Relaxed structures: P42/mnm RuO2(101) on P4/mmm CoPt(101)

1 cell of RuO2(101) on 2 of CoPt(101), with [010] along [10-1]; the film is strained by +2.3% and −1.8% in the plane and −0.2% along its normal. The learned potential PET-MAD placed the film on the substrate, for up to three pairs of terminations. DFT then relaxed up to 6 Å on each side of the interface, with the rest of the substrate held and the rest of the film rigid, and the same atoms of each slab alone.

The interface (12 Co, 20 O, 12 Pt and 10 Ru atoms), relaxed in r2SCAN+rVV10:
54
Lattice="0 4.573 0 -5.3438 0 0 0 0 38.4" pbc="T T F"
Co -2.672 1.34 7.121
Co 0 1.34 7.121
Pt -4.008 3.627 7.121
Pt -1.336 3.627 7.121
Pt -4.008 0.615 9.29
Pt -1.336 0.615 9.29
Co -2.672 2.901 9.29
Co 0 2.901 9.29
Pt -4.008 2.176 11.458
Pt -1.336 2.176 11.458
Co -2.672 4.463 11.458
Co 0 4.463 11.458
Co -2.677 1.408 13.611
Co -0.003 1.41 13.611
Pt -4.01 3.71 13.637
Pt -1.339 3.705 13.622
Pt -4.012 0.693 15.789
Pt -1.34 0.68 15.774
Co -2.653 2.968 15.809
Co -0.014 2.963 15.797
Co -5.34 4.546 17.931
Co -2.692 4.534 17.919
Pt -3.999 2.303 17.968
Pt -1.324 2.284 17.96
O -2.803 4.33 19.749
O -0.149 0.188 19.751
Ru -3.958 1.146 20.449
Ru -1.294 3.4 20.445
O -2.339 1.992 21.21
O -5.014 2.53 21.213
O -3.755 0.255 22.24
O -1.084 4.252 22.26
Ru -2.146 1.116 22.987
Ru -4.819 3.398 22.987
O -0.529 1.978 23.759
O -3.2 2.535 23.756
O -1.982 0.253 24.775
O -4.652 4.264 24.773
Ru -0.363 1.112 25.536
Ru -3.035 3.4 25.538
O -4.107 1.979 26.306
O -1.446 2.54 26.302
O -0.191 0.258 27.305
O -2.865 4.257 27.308
Ru -3.926 1.095 28.082
Ru -1.257 3.423 28.083
O -2.314 1.968 28.817
O -4.985 2.547 28.817
O -3.767 0.22 29.856
O -1.096 4.295 29.856
Ru -2.124 1.224 30.576
Ru -4.795 3.289 30.58
O -0.627 2.052 31.295
O -3.297 2.47 31.297

The strained slab of P42/mnm RuO2(101) alone (20 O and 10 Ru atoms), relaxed in r2SCAN+rVV10:
30
Lattice="0 4.573 0 -5.3438 0 0 0 0 25.6" pbc="T T F"
O -0.173 0.175 7.051
O -2.844 4.334 7.051
Ru -4.02 0.996 7.769
Ru -1.348 3.511 7.769
O -2.36 1.999 8.486
O -5.032 2.509 8.487
O -3.781 0.249 9.523
O -1.109 4.258 9.523
Ru -2.173 1.124 10.256
Ru -4.845 3.383 10.257
O -0.553 1.965 11.027
O -3.225 2.541 11.027
O -1.998 0.249 12.039
O -4.67 4.258 12.039
Ru -0.382 1.109 12.799
Ru -3.054 3.396 12.801
O -4.126 1.975 13.569
O -1.465 2.536 13.565
O -0.21 0.255 14.569
O -2.883 4.254 14.571
Ru -3.945 1.092 15.346
Ru -1.275 3.419 15.346
O -2.332 1.965 16.08
O -5.004 2.543 16.08
O -3.786 0.217 17.119
O -1.114 4.292 17.119
Ru -2.142 1.221 17.839
Ru -4.814 3.286 17.843
O -0.646 2.049 18.558
O -3.315 2.467 18.56
